Crystal record: Ca2LaCAs (P4mm)

This crystal was derived from Ca2LaCP (P4mm; itself a randomly generated crystal) by replacing P by As.

The geometry is from PBEsol (VASP, 520 eV cutoff) under symmetry constraints. Values from LDA (GPAW) follow a separate relaxation.

Computing times, on virtual CPUs of a shared Intel Xeon server
Method | k-points | One run
PBEsol (VASP) | 8×8×6 | not given
LDA (GPAW) | 8×8×6 | 2.4 min on 2 CPUs
rSCAN (GPAW) | 8×8×6 | 7.4 min on 4 CPUs
One run is the wall time to compute the 5-atom cell from scratch, at fixed geometry with those k-points, plus any analysis of its bands, orbitals and charges, which differs between methods.

The cell's proportions changed by 25% as it relaxed. A machine-learned potential finds that this structure, once disturbed, distorts and gains at least 41 meV per atom. PBEsol: This metal's phonons change too much with the k-mesh or smearing to give. The formation energy's elemental references include diamond-cubic C. The density of states is a broadened average over interpolated bands, and can be 20% or more from the value at the Fermi level itself.

Property | PBEsol | LDA
Formation energy (eV/atom) | −0.498 | −0.511
Volume per atom (Å³) | 23.64 | 22.92
Bulk modulus (GPa) | 58 | n/a
Density of states at E_F (states/eV per atom) | 0.32 | 0.33
Shear modulus (GPa) | 41 | n/a
Debye temperature from elasticity (K) | 354 | n/a

It has no band gap in PBEsol.

At 0 K, PBEsol finds no imaginary vibration at the zone centre. The machine-learned potential PET-OMAD-S relaxes the crystal into a higher symmetry, or very nearly so.

data_Ca2LaCAs
_symmetry_space_group_name_H-M 'P4mm'
_symmetry_Int_Tables_number 99
_cell_length_a 4.863
_cell_length_b 4.863
_cell_length_c 5
_cell_angle_alpha 90
_cell_angle_beta 90
_cell_angle_gamma 90
loop_
_atom_site_label
_atom_site_fract_x
_atom_site_fract_y
_atom_site_fract_z
C1 0.5 0.5 0.5231
As1 0 0 0.0247
Ca1 0 0.5 0.5049
La1 0.5 0.5 0.0076